Relaxed structures from a DFT study of a vacancy of Se in free-standing monolayer InSe

They can include metastable forms and reference structures, such as a clean host or a free molecule. Learned potentials proposed many of the starting structures, and made any amorphous part.

A slab (In72Se71, charge +2), relaxed in r2SCAN+rVV10:
143
Lattice="24.0428 0 0 -12.0214 20.8217 0 0 0 21" pbc="T T F"
Se 0.001 2.314 7.761
Se 4.068 2.295 7.811
Se 19.974 2.293 7.805
Se -2.016 5.847 7.814
Se 2.016 5.846 7.812
Se -9.969 19.623 7.804
Se 9.969 19.622 7.802
Se 8.03 2.312 7.881
Se 12.02 2.311 7.886
Se 16.011 2.312 7.879
Se 6.025 5.792 7.879
Se 10.021 5.785 7.889
Se 14.018 5.784 7.884
Se 18.017 5.793 7.872
Se -4.014 9.267 7.88
Se 0 9.282 7.862
Se 4.013 9.268 7.885
Se 8.016 9.257 7.887
Se 12.02 9.253 7.89
Se 16.025 9.257 7.884
Se -6.009 12.725 7.883
Se -2.005 12.732 7.879
Se 2.003 12.731 7.88
Se 6.007 12.723 7.886
Se 10.015 12.717 7.883
Se 14.026 12.718 7.882
Se -8.005 16.18 7.877
Se -4.001 16.189 7.877
Se -0.001 16.193 7.881
Se 3.998 16.188 7.877
Se 8.004 16.18 7.874
Se 12.021 16.175 7.866
Se -5.987 19.65 7.86
Se -1.997 19.661 7.88
Se 1.995 19.66 7.877
Se 5.984 19.65 7.854
In 2.038 3.49 8.912
In 22.004 3.488 8.908
In 12.02 20.78 8.902
In 6.049 3.484 9.141
In 17.994 3.485 9.134
In 0.001 6.979 9.105
In 4.038 6.965 9.141
In 20.002 6.965 9.139
In 5.995 17.337 9.147
In 10.012 17.31 9.128
In 14.029 17.31 9.13
In -7.983 20.803 9.101
In 3.987 20.815 9.149
In 7.98 20.801 9.096
In 10.032 3.476 9.166
In 14.009 3.477 9.164
In 12.021 6.945 9.169
In 8.035 6.953 9.167
In 16.005 6.952 9.161
In -2.01 10.43 9.153
In 2.007 10.43 9.155
In 6.024 10.419 9.168
In 10.021 10.408 9.169
In 14.02 10.408 9.166
In 18.018 10.42 9.163
In -4.007 13.882 9.162
In -0.001 13.885 9.161
In 4.005 13.881 9.163
In 8.012 13.865 9.161
In 12.021 13.855 9.158
In 16.029 13.864 9.162
In -5.997 17.336 9.151
In -2 17.347 9.16
In 1.998 17.348 9.159
In -3.989 20.815 9.152
In 0 20.819 9.163
In 2.386 3.692 11.683
In 21.653 3.693 11.677
In 12.02 20.374 11.671
In 6.066 3.489 11.937
In 17.976 3.49 11.93
In 0 6.963 11.887
In 4.051 6.979 11.937
In 16.004 6.953 11.949
In 19.989 6.978 11.934
In -2.002 10.424 11.938
In 2 10.423 11.941
In -4.006 13.882 11.949
In 0 13.884 11.947
In 4.004 13.882 11.95
In 8.012 13.865 11.948
In 12.02 13.855 11.946
In 16.029 13.865 11.949
In -5.999 17.346 11.936
In -2.002 17.349 11.947
In 2 17.35 11.946
In 5.996 17.346 11.932
In 10.006 17.292 11.925
In 14.034 17.292 11.926
In -7.995 20.812 11.883
In -3.998 20.813 11.938
In 3.996 20.812 11.934
In 7.993 20.809 11.878
In 10.03 3.476 11.954
In 14.01 3.477 11.952
In 12.02 6.943 11.957
In 8.035 6.953 11.954
In 6.023 10.418 11.955
In 10.019 10.408 11.957
In 14.021 10.408 11.954
In 18.018 10.419 11.95
In -0.001 20.819 11.95
Se 3.97 2.313 13.183
Se 8.01 2.306 13.226
Se 12.021 2.309 13.235
Se 16.033 2.307 13.219
Se 20.071 2.313 13.176
Se -1.988 5.751 13.18
Se 1.985 5.752 13.185
Se 6.011 5.784 13.226
Se 10.017 5.782 13.237
Se 14.024 5.782 13.236
Se 18.028 5.784 13.221
Se -0.002 9.229 13.207
Se -4.001 9.253 13.222
Se 3.999 9.253 13.227
Se 8.013 9.255 13.239
Se 12.021 9.254 13.234
Se 16.029 9.254 13.233
Se -6.009 12.726 13.232
Se -2.003 12.721 13.227
Se 2.001 12.72 13.228
Se 6.008 12.727 13.233
Se 10.016 12.726 13.233
Se 14.025 12.725 13.232
Se -8.014 16.201 13.218
Se -4.011 16.198 13.226
Se -0.001 16.195 13.226
Se 4.009 16.199 13.225
Se 8.011 16.202 13.217
Se 12.02 16.193 13.215
Se -10.039 19.694 13.174
Se -6.034 19.677 13.203
Se -2.009 19.664 13.226
Se 2.008 19.665 13.226
Se 6.032 19.676 13.199
Se 10.036 19.693 13.172

A slab (In72Se71), relaxed in r2SCAN+rVV10:
143
Lattice="24.0428 0 0 -12.0214 20.8217 0 0 0 21" pbc="T T F"
Se 0 2.314 7.675
Se 4.013 2.309 7.908
Se 20.032 2.308 7.907
Se -1.999 5.79 7.905
Se 2.002 5.791 7.908
Se 6.019 5.789 7.95
Se 0.001 9.276 7.924
Se -10.01 19.665 7.905
Se -5.992 19.655 7.924
Se 5.993 19.655 7.927
Se 10.011 19.665 7.906
Se 8.015 2.317 7.971
Se 12.022 2.319 7.988
Se 16.031 2.317 7.973
Se 10.02 5.785 7.991
Se 14.025 5.785 7.99
Se 18.028 5.787 7.951
Se -4.008 9.251 7.971
Se 4.01 9.253 7.971
Se 8.017 9.255 7.991
Se 12.022 9.255 7.998
Se 16.028 9.255 7.989
Se -6.015 12.722 7.986
Se -2.005 12.729 7.967
Se 2.006 12.729 7.968
Se 6.016 12.723 7.988
Se 10.019 12.724 7.99
Se 14.025 12.724 7.989
Se -8.017 16.196 7.971
Se -4.004 16.191 7.967
Se 0.001 16.195 7.973
Se 4.005 16.191 7.969
Se 8.018 16.196 7.973
Se 12.022 16.189 7.951
Se -1.998 19.665 7.969
Se 2 19.665 7.969
In 0.001 0.084 9.097
In -1.93 3.43 9.098
In 1.932 3.429 9.098
In 5.989 3.471 9.216
In 18.057 3.47 9.218
In -3.992 6.92 9.217
In 3.997 6.922 9.216
In 0.001 6.954 9.181
In -1.995 10.409 9.231
In 1.996 10.41 9.231
In -4.006 13.882 9.249
In 0 13.88 9.245
In -10.029 17.375 9.217
In -6.008 17.36 9.231
In -2.004 17.352 9.245
In 2.005 17.352 9.246
In 6.009 17.359 9.232
In 10.03 17.374 9.218
In -8.003 20.816 9.181
In -4.012 20.816 9.231
In 4.013 20.816 9.232
In 8.005 20.816 9.182
In 12.022 -0.001 9.251
In 10.012 3.469 9.261
In 14.032 3.468 9.26
In 8.007 6.937 9.256
In 12.023 6.939 9.27
In 16.038 6.936 9.255
In -6.004 10.406 9.259
In 6.006 10.407 9.261
In 10.017 10.413 9.27
In 14.028 10.413 9.269
In -8.015 13.889 9.259
In 4.007 13.882 9.251
In 8.016 13.889 9.26
In 12.022 13.892 9.255
In -0.006 0.387 11.903
In -1.669 3.271 11.904
In 1.676 3.281 11.905
In 3.994 0.006 11.962
In 7.993 0 12.017
In 12.021 0 12.035
In 16.048 -0.001 12.018
In 20.046 0.006 11.963
In 5.918 3.469 12
In 9.991 3.465 12.047
In 14.051 3.465 12.046
In 18.126 3.467 12.002
In -3.956 6.857 12.001
In -0.001 6.927 11.962
In 3.96 6.861 12
In 7.993 6.928 12.043
In 16.05 6.928 12.041
In -5.992 10.39 12.044
In -1.993 10.393 12.016
In 1.993 10.393 12.017
In 5.993 10.391 12.047
In -8.023 13.908 12.044
In -4.008 13.881 12.033
In -0.001 13.875 12.031
In 4.007 13.881 12.035
In 8.023 13.906 12.046
In 12.022 13.906 12.041
In -10.065 17.437 12.001
In -6.021 17.37 12.016
In -2.01 17.354 12.031
In 2.008 17.354 12.032
In 6.02 17.368 12.018
In 10.062 17.434 12.002
In 12.022 6.935 12.055
In 10.013 10.414 12.055
In 14.031 10.414 12.054
Se 3.827 2.329 13.189
Se 20.217 2.328 13.19
Se -1.925 5.613 13.188
Se 1.927 5.62 13.189
Se -10.127 19.818 13.188
Se 10.121 19.814 13.19
Se 7.943 2.317 13.281
Se 12.022 2.316 13.307
Se 16.1 2.318 13.281
Se 5.975 5.763 13.301
Se 10.005 5.78 13.319
Se 14.04 5.78 13.319
Se 18.069 5.763 13.3
Se -3.974 9.188 13.278
Se 0 9.212 13.288
Se 3.975 9.19 13.281
Se 8.004 9.245 13.319
Se 16.04 9.244 13.318
Se 12.022 9.255 13.325
Se -6.014 12.723 13.304
Se -2.005 12.707 13.299
Se 2.003 12.707 13.3
Se 6.013 12.723 13.307
Se 10.022 12.739 13.319
Se 14.022 12.739 13.318
Se -4.023 16.202 13.299
Se -0.001 16.194 13.302
Se 4.021 16.202 13.301
Se 12.021 16.237 13.3
Se -8.055 16.256 13.279
Se 8.053 16.254 13.281
Se -6.048 19.686 13.289
Se -2.019 19.673 13.3
Se 2.017 19.673 13.301
Se 6.046 19.685 13.289

A slab (In72Se71, charge +1, net moment 1 μB), relaxed in r2SCAN+rVV10:
143
Lattice="24.0428 0 0 -12.0214 20.8217 0 0 0 21" pbc="T T F"
Se 0.001 2.314 7.693
Se 4.048 2.298 7.892
Se 8.024 2.314 7.947
Se 16.021 2.314 7.945
Se 19.996 2.297 7.89
Se -2.007 5.828 7.891
Se 2.011 5.827 7.892
Se 6.026 5.792 7.93
Se 18.02 5.792 7.929
Se -4.01 9.262 7.946
Se 0.002 9.286 7.906
Se 4.013 9.262 7.947
Se -2.004 12.732 7.946
Se 2.007 12.731 7.946
Se -8.009 16.188 7.946
Se -4.001 16.19 7.946
Se 0.001 16.195 7.948
Se 4.003 16.19 7.945
Se 8.011 16.188 7.945
Se 12.023 16.18 7.929
Se -9.981 19.64 7.891
Se 5.984 19.65 7.905
Se 9.984 19.639 7.89
Se -5.982 19.65 7.906
Se -1.996 19.664 7.946
Se 1.998 19.664 7.946
Se 12.022 2.317 7.962
Se 10.023 5.785 7.965
Se 14.023 5.785 7.964
Se 8.018 9.257 7.965
Se 12.023 9.255 7.971
Se 16.028 9.257 7.964
Se -6.012 12.723 7.961
Se 6.014 12.723 7.961
Se 10.018 12.722 7.964
Se 14.027 12.722 7.964
In 0.001 0.03 8.99
In -1.977 3.456 8.989
In 1.977 3.455 8.992
In 12.023 0 9.23
In 6.029 3.485 9.204
In 10.022 3.473 9.239
In 14.023 3.472 9.238
In 18.015 3.485 9.202
In 4.03 6.949 9.204
In 8.023 6.946 9.235
In 12.023 6.943 9.246
In 16.023 6.945 9.233
In 20.016 6.949 9.202
In 0.002 6.985 9.171
In -6.012 10.413 9.238
In -2.001 10.421 9.214
In 2.003 10.421 9.214
In 6.015 10.414 9.239
In 10.021 10.411 9.246
In 14.025 10.411 9.246
In -8.013 13.879 9.238
In -4.005 13.882 9.23
In 0.001 13.884 9.225
In 4.007 13.882 9.23
In 8.015 13.878 9.238
In 12.023 13.874 9.233
In -6 17.349 9.214
In 6.003 17.349 9.213
In 10.022 17.329 9.202
In 14.023 17.33 9.203
In -2 17.351 9.225
In 2.003 17.351 9.225
In -7.974 20.801 9.171
In -3.998 20.816 9.214
In 4.001 20.816 9.213
In 7.977 20.8 9.17
In 0 0.134 11.809
In -1.889 3.403 11.809
In 1.903 3.412 11.81
In 0.001 6.953 11.949
In -8.002 20.816 11.949
In 8.004 20.816 11.948
In 12.022 0 12.015
In 5.981 3.484 11.989
In 10.007 3.47 12.026
In 14.039 3.469 12.025
In 18.065 3.484 11.987
In 4.004 6.908 11.989
In 8.014 6.94 12.022
In 12.023 6.94 12.032
In 16.033 6.94 12.021
In 20.043 6.906 11.987
In -6.002 10.401 12.025
In -1.996 10.406 12
In 1.998 10.406 12.001
In 6.005 10.402 12.026
In 10.018 10.413 12.032
In 14.028 10.413 12.032
In -8.018 13.894 12.025
In -4.005 13.882 12.014
In 0.001 13.88 12.011
In 4.008 13.882 12.014
In 8.02 13.893 12.025
In 12.023 13.885 12.021
In -6.011 17.36 12
In -2.004 17.353 12.011
In 2.006 17.353 12.011
In 6.013 17.36 11.999
In 10.046 17.373 11.987
In 13.999 17.374 11.988
In -4.013 20.819 12.001
In 4.015 20.819 11.999
Se 3.876 2.328 13.177
Se 20.171 2.329 13.172
Se -1.947 5.658 13.172
Se 1.95 5.662 13.177
Se -10.098 19.777 13.172
Se 10.099 19.775 13.172
Se 7.968 2.313 13.275
Se 12.023 2.314 13.292
Se 16.078 2.313 13.274
Se 5.993 5.773 13.289
Se 10.011 5.781 13.302
Se 14.035 5.781 13.301
Se 18.054 5.772 13.287
Se -3.981 9.213 13.274
Se 0.001 9.224 13.275
Se 3.984 9.214 13.275
Se 8.009 9.25 13.302
Se 16.037 9.249 13.301
Se 12.023 9.255 13.307
Se -6.009 12.725 13.292
Se -2.002 12.713 13.284
Se 2.004 12.713 13.284
Se 6.012 12.726 13.292
Se 10.02 12.735 13.301
Se 14.025 12.735 13.301
Se -8.037 16.238 13.274
Se -4.016 16.201 13.284
Se 0.001 16.195 13.286
Se 4.018 16.202 13.284
Se 8.038 16.238 13.274
Se 12.022 16.219 13.287
Se -6.036 19.68 13.275
Se -2.013 19.671 13.284
Se 2.015 19.671 13.284
Se 6.037 19.68 13.274

A slab (In72Se71, charge -1, net moment 1 μB), relaxed in r2SCAN+rVV10:
143
Lattice="24.0428 0 0 -12.0214 20.8217 0 0 0 21" pbc="T T F"
Se 0.003 2.361 7.729
Se 4.038 2.293 7.826
Se 20.009 2.293 7.834
Se -2.015 5.796 7.807
Se 2.015 5.804 7.802
Se 8.03 2.307 7.889
Se 12.022 2.308 7.894
Se 16.014 2.305 7.891
Se 6.022 5.788 7.88
Se 10.024 5.793 7.902
Se 14.021 5.792 7.903
Se 18.02 5.786 7.882
Se -4.022 9.252 7.909
Se -0.001 9.258 7.871
Se 4.021 9.254 7.906
Se 8.023 9.271 7.917
Se 12.022 9.275 7.925
Se 16.02 9.27 7.919
Se -6.027 12.733 7.934
Se -2.01 12.717 7.907
Se 2.007 12.717 7.907
Se 6.025 12.733 7.933
Se 14.017 12.75 7.94
Se 10.024 12.751 7.94
Se -8.037 16.218 7.938
Se -4.012 16.185 7.912
Se -0.002 16.18 7.913
Se 4.008 16.184 7.914
Se 8.033 16.219 7.939
Se 12.018 16.229 7.931
Se -10.037 19.709 7.907
Se -6.007 19.657 7.894
Se -2.002 19.652 7.906
Se 1.999 19.652 7.906
Se 6.003 19.656 7.892
Se 10.032 19.707 7.913
In -1.986 3.46 9.108
In 1.996 3.467 9.099
In 5.994 3.458 9.136
In 18.049 3.456 9.139
In -3.985 6.908 9.146
In -0.001 6.907 9.1
In 3.984 6.91 9.146
In 4.004 0.019 9.17
In 20.032 0.016 9.173
In 0.001 0.138 9.203
In 10.02 3.47 9.167
In 14.025 3.469 9.168
In 8.009 6.943 9.171
In 16.034 6.942 9.174
In 12.022 6.951 9.182
In -6.01 10.411 9.197
In -1.999 10.392 9.168
In 1.998 10.391 9.167
In 6.009 10.411 9.195
In 10.018 10.432 9.201
In 14.025 10.432 9.202
In -8.022 13.911 9.214
In -4.006 13.875 9.192
In -0.002 13.863 9.183
In 4.004 13.874 9.192
In 8.019 13.911 9.213
In 12.021 13.929 9.213
In -2.008 17.341 9.184
In 2.004 17.341 9.184
In -10.036 17.423 9.205
In -6.012 17.361 9.187
In 6.008 17.361 9.188
In 10.03 17.422 9.211
In -4.015 20.817 9.17
In -0.001 20.818 9.175
In 4.012 20.815 9.171
In 1.858 3.14 11.921
In 22.196 3.136 11.927
In 6.005 3.458 11.921
In 18.043 3.459 11.924
In 0.001 6.809 11.886
In 3.948 6.823 11.934
In 20.097 6.819 11.933
In 4.006 0.013 11.961
In 20.036 0.011 11.965
In 0.006 0.701 11.971
In 10.022 3.468 11.95
In 14.025 3.467 11.951
In 8.005 6.941 11.954
In 16.041 6.941 11.958
In 12.023 6.95 11.966
In -1.987 10.347 11.951
In 1.99 10.347 11.95
In -5.989 10.383 11.982
In 5.993 10.384 11.98
In 10.016 10.436 11.985
In 14.029 10.436 11.986
In 0.001 13.843 11.968
In -8.022 13.926 11.998
In -3.996 13.858 11.976
In 3.999 13.856 11.975
In 8.024 13.925 11.997
In 12.023 13.949 11.999
In -2.005 17.334 11.969
In 2.005 17.334 11.969
In -6.008 17.354 11.971
In 6.009 17.354 11.972
In -10.064 17.507 11.991
In 10.065 17.507 11.997
In -4.013 20.816 11.956
In 0 20.816 11.959
In 4.014 20.815 11.957
Se -1.95 5.568 13.138
Se 1.953 5.567 13.136
Se 4.049 2.315 13.231
Se 8.022 2.315 13.216
Se 12.023 2.311 13.23
Se 16.026 2.314 13.216
Se 20.001 2.315 13.232
Se 6.007 5.767 13.21
Se 10.016 5.784 13.227
Se 14.029 5.784 13.228
Se 18.039 5.767 13.214
Se 0.002 9.134 13.193
Se -3.982 9.166 13.208
Se 3.987 9.169 13.209
Se 8.017 9.25 13.246
Se 12.023 9.264 13.248
Se 16.029 9.251 13.248
Se -6.012 12.716 13.244
Se -1.997 12.668 13.235
Se 1.999 12.668 13.234
Se 6.014 12.715 13.244
Se -4.005 16.175 13.245
Se 0 16.165 13.237
Se 4.005 16.174 13.245
Se -8.048 16.263 13.237
Se 8.048 16.26 13.24
Se -6.005 19.661 13.239
Se -2.003 19.655 13.231
Se 2.002 19.655 13.231
Se 6.004 19.659 13.244
Se -10.123 19.861 13.176
Se 10.127 19.865 13.175
Se 10.026 12.751 13.262
Se 14.019 12.751 13.263
Se 12.024 16.263 13.271

A slab (In72Se71, charge -2), relaxed in r2SCAN+rVV10:
143
Lattice="24.0428 0 0 -12.0214 20.8217 0 0 0 21" pbc="T T F"
Se -2.022 5.828 7.719
Se 2.027 5.839 7.706
Se 4.048 2.278 7.788
Se 20.012 2.282 7.807
Se 0.01 2.438 7.844
Se 8.04 2.301 7.86
Se 12.026 2.302 7.855
Se 16.014 2.301 7.864
Se 6.024 5.786 7.857
Se 10.027 5.796 7.865
Se 14.022 5.795 7.866
Se 18.026 5.784 7.86
Se -4.029 9.264 7.878
Se 0.001 9.259 7.851
Se 4.035 9.267 7.875
Se 8.029 9.279 7.887
Se 12.024 9.284 7.896
Se 16.019 9.278 7.889
Se -6.031 12.747 7.919
Se -2.009 12.722 7.883
Se 2.012 12.722 7.883
Se 6.036 12.747 7.917
Se 10.03 12.765 7.928
Se 14.017 12.765 7.929
Se -4.016 16.19 7.904
Se 0.002 16.181 7.896
Se 4.019 16.19 7.903
Se 8.051 16.239 7.95
Se -2.001 19.65 7.889
Se 2.008 19.65 7.89
Se -6.021 19.665 7.913
Se 6.029 19.666 7.917
Se -8.048 16.239 7.951
Se 12.022 16.256 7.96
Se -10.053 19.737 7.965
Se 10.059 19.737 7.97
In 0.004 6.872 9.038
In 5.983 3.443 9.103
In 18.068 3.443 9.11
In 10.025 3.469 9.129
In 14.027 3.469 9.13
In -3.958 6.905 9.108
In 3.962 6.906 9.103
In 8.008 6.944 9.136
In 16.04 6.943 9.138
In 12.024 6.954 9.146
In -2 10.388 9.138
In 2.004 10.387 9.137
In 0.003 20.818 9.15
In 8.008 -0.001 9.159
In 16.041 -0.002 9.161
In 3.993 0.054 9.206
In 20.056 0.051 9.216
In 2.076 3.547 9.164
In 21.995 3.539 9.179
In -6.01 10.417 9.172
In 6.015 10.418 9.17
In 10.02 10.44 9.176
In 14.028 10.44 9.177
In -8.022 13.926 9.207
In -4.003 13.877 9.176
In 0.002 13.86 9.16
In 4.008 13.877 9.174
In 8.026 13.926 9.206
In 12.023 13.947 9.212
In -2.005 17.341 9.168
In 2.009 17.341 9.168
In -6.013 17.368 9.193
In 6.017 17.367 9.194
In 0.005 0.21 9.302
In -10.035 17.454 9.252
In 10.037 17.452 9.256
In 0.002 6.742 11.836
In 6.037 3.445 11.887
In 18.011 3.442 11.895
In 10.038 3.468 11.91
In 14.011 3.467 11.911
In -3.922 6.796 11.897
In 3.927 6.797 11.891
In 8.007 6.943 11.918
In 16.042 6.942 11.92
In 12.024 6.954 11.929
In -1.988 10.328 11.92
In 1.992 10.326 11.919
In 0.001 13.829 11.945
In -4.008 20.815 11.945
In 0.001 20.812 11.935
In 4.011 20.812 11.947
In 3.99 0.02 12.007
In 20.058 0.011 12.016
In 0.007 0.873 12.04
In 22.116 3.046 12
In 1.94 3.053 11.979
In -5.987 10.377 11.956
In 5.99 10.375 11.954
In 10.016 10.438 11.96
In 14.031 10.438 11.961
In -3.992 13.846 11.96
In 3.994 13.844 11.959
In -8.018 13.925 11.992
In 8.019 13.922 11.99
In 12.023 13.956 11.996
In -6.006 17.347 11.976
In -2.003 17.326 11.953
In 2.004 17.325 11.953
In 6.006 17.343 11.977
In -10.061 17.529 12.041
In 10.054 17.523 12.045
Se -1.957 5.558 13.128
Se 1.964 5.558 13.123
Se 0.001 9.098 13.132
Se 8.066 2.317 13.192
Se 12.023 2.309 13.203
Se 15.981 2.314 13.195
Se 6.014 5.769 13.161
Se 10.022 5.786 13.189
Se 14.027 5.786 13.189
Se 18.034 5.768 13.166
Se -3.987 9.157 13.176
Se 3.991 9.156 13.174
Se 8.02 9.249 13.218
Se 16.027 9.248 13.22
Se 12.024 9.263 13.219
Se 1.994 12.648 13.21
Se -6.007 12.705 13.228
Se -1.993 12.65 13.212
Se 6.008 12.702 13.227
Se 10.024 12.743 13.25
Se 0 16.15 13.218
Se -3.993 16.159 13.236
Se 3.992 16.156 13.236
Se -5.983 19.65 13.238
Se -1.993 19.646 13.212
Se 1.994 19.644 13.213
Se 5.981 19.644 13.243
Se 10.113 19.838 13.242
Se -10.116 19.853 13.231
Se 4.177 2.309 13.287
Se 19.868 2.301 13.294
Se 14.022 12.743 13.251
Se -8.034 16.244 13.251
Se 8.03 16.235 13.254
Se 12.022 16.247 13.289

A slab (In72Se71, charge -2, net moment 2 μB), relaxed in r2SCAN+rVV10:
143
Lattice="24.0428 0 0 -12.0214 20.8217 0 0 0 21" pbc="T T F"
Se 0.001 2.366 7.735
Se 4.032 2.297 7.819
Se 20.015 2.298 7.823
Se -2.015 5.796 7.798
Se 2.016 5.799 7.795
Se 8.029 2.31 7.88
Se 12.023 2.312 7.885
Se 16.017 2.31 7.882
Se 6.02 5.789 7.877
Se 10.023 5.795 7.896
Se 14.022 5.795 7.897
Se 18.024 5.789 7.879
Se -4.021 9.252 7.903
Se 0 9.252 7.871
Se 4.022 9.253 7.902
Se 8.023 9.271 7.91
Se 12.022 9.276 7.92
Se 16.021 9.271 7.912
Se -6.026 12.734 7.927
Se -2.007 12.714 7.899
Se 2.008 12.714 7.899
Se 6.028 12.734 7.926
Se 10.026 12.752 7.931
Se 14.018 12.751 7.931
Se -8.037 16.223 7.93
Se -4.01 16.185 7.902
Se 0.001 16.181 7.903
Se 4.012 16.185 7.902
Se 8.038 16.223 7.93
Se 12.022 16.233 7.923
Se -10.04 19.716 7.899
Se -6.008 19.661 7.887
Se -2.001 19.655 7.895
Se 2.002 19.655 7.895
Se 6.009 19.661 7.888
Se 10.04 19.716 7.899
In -1.994 3.467 9.106
In 1.999 3.469 9.099
In 5.993 3.458 9.129
In 18.051 3.458 9.131
In -3.981 6.91 9.144
In 0 6.901 9.097
In 3.982 6.911 9.142
In 4.004 0.021 9.164
In 8.01 -0.002 9.161
In 12.022 -0.002 9.165
In 16.034 -0.002 9.162
In 20.04 0.021 9.165
In 0 0.138 9.201
In 10.02 3.472 9.161
In 14.025 3.472 9.161
In 8.01 6.945 9.168
In 16.034 6.945 9.17
In 12.022 6.952 9.179
In -6.01 10.412 9.192
In -1.999 10.391 9.164
In 2 10.39 9.163
In 6.012 10.412 9.191
In 10.018 10.433 9.196
In 14.026 10.433 9.196
In -8.021 13.912 9.205
In -4.004 13.875 9.184
In 0 13.863 9.175
In 4.005 13.875 9.184
In 8.022 13.913 9.205
In 12.022 13.93 9.205
In -2.005 17.343 9.173
In 2.006 17.343 9.174
In -10.033 17.429 9.199
In -6.009 17.361 9.178
In 6.01 17.361 9.179
In 10.035 17.428 9.199
In 1.855 3.135 11.914
In 22.193 3.134 11.921
In 6.001 3.459 11.915
In 10.021 3.471 11.947
In 14.024 3.471 11.947
In 18.043 3.46 11.918
In 0 6.81 11.887
In 3.944 6.819 11.932
In 20.1 6.819 11.934
In -4.013 20.817 11.949
In 4.002 0.012 11.959
In 20.042 0.011 11.96
In 0 0.702 11.965
In 8.005 6.943 11.956
In 16.039 6.943 11.958
In 12.022 6.952 11.967
In -1.989 10.35 11.951
In 1.99 10.35 11.951
In -5.991 10.385 11.981
In 5.993 10.385 11.979
In 10.015 10.437 11.985
In 14.029 10.437 11.985
In 0.001 13.845 11.964
In -8.024 13.929 11.994
In -3.997 13.859 11.972
In 3.999 13.859 11.972
In 8.025 13.928 11.993
In 12.022 13.949 11.994
In -2.006 17.336 11.962
In 2.007 17.335 11.962
In -6.009 17.355 11.965
In 6.01 17.355 11.965
In -10.068 17.514 11.988
In 10.069 17.513 11.989
In 0 20.816 11.953
In 4.014 20.817 11.95
Se -1.947 5.559 13.137
Se 1.949 5.558 13.134
Se 4.046 2.314 13.227
Se 8.018 2.315 13.209
Se 12.022 2.312 13.225
Se 16.026 2.315 13.21
Se 19.998 2.313 13.229
Se 6.003 5.765 13.209
Se 10.015 5.784 13.228
Se 14.029 5.784 13.229
Se 18.04 5.765 13.211
Se 0.001 9.135 13.192
Se -3.983 9.166 13.208
Se 3.985 9.165 13.207
Se 8.015 9.253 13.248
Se 12.022 9.266 13.248
Se 16.029 9.253 13.249
Se -6.014 12.719 13.242
Se -1.998 12.67 13.234
Se 1.999 12.67 13.234
Se 6.015 12.719 13.241
Se -4.007 16.178 13.241
Se 0 16.168 13.231
Se 4.008 16.177 13.241
Se -8.053 16.269 13.232
Se 8.054 16.268 13.232
Se -6.008 19.663 13.234
Se -2.004 19.657 13.226
Se 2.005 19.656 13.226
Se 6.008 19.662 13.235
Se -10.13 19.867 13.179
Se 10.131 19.866 13.18
Se 10.025 12.755 13.261
Se 14.019 12.755 13.261
Se 12.022 16.265 13.265
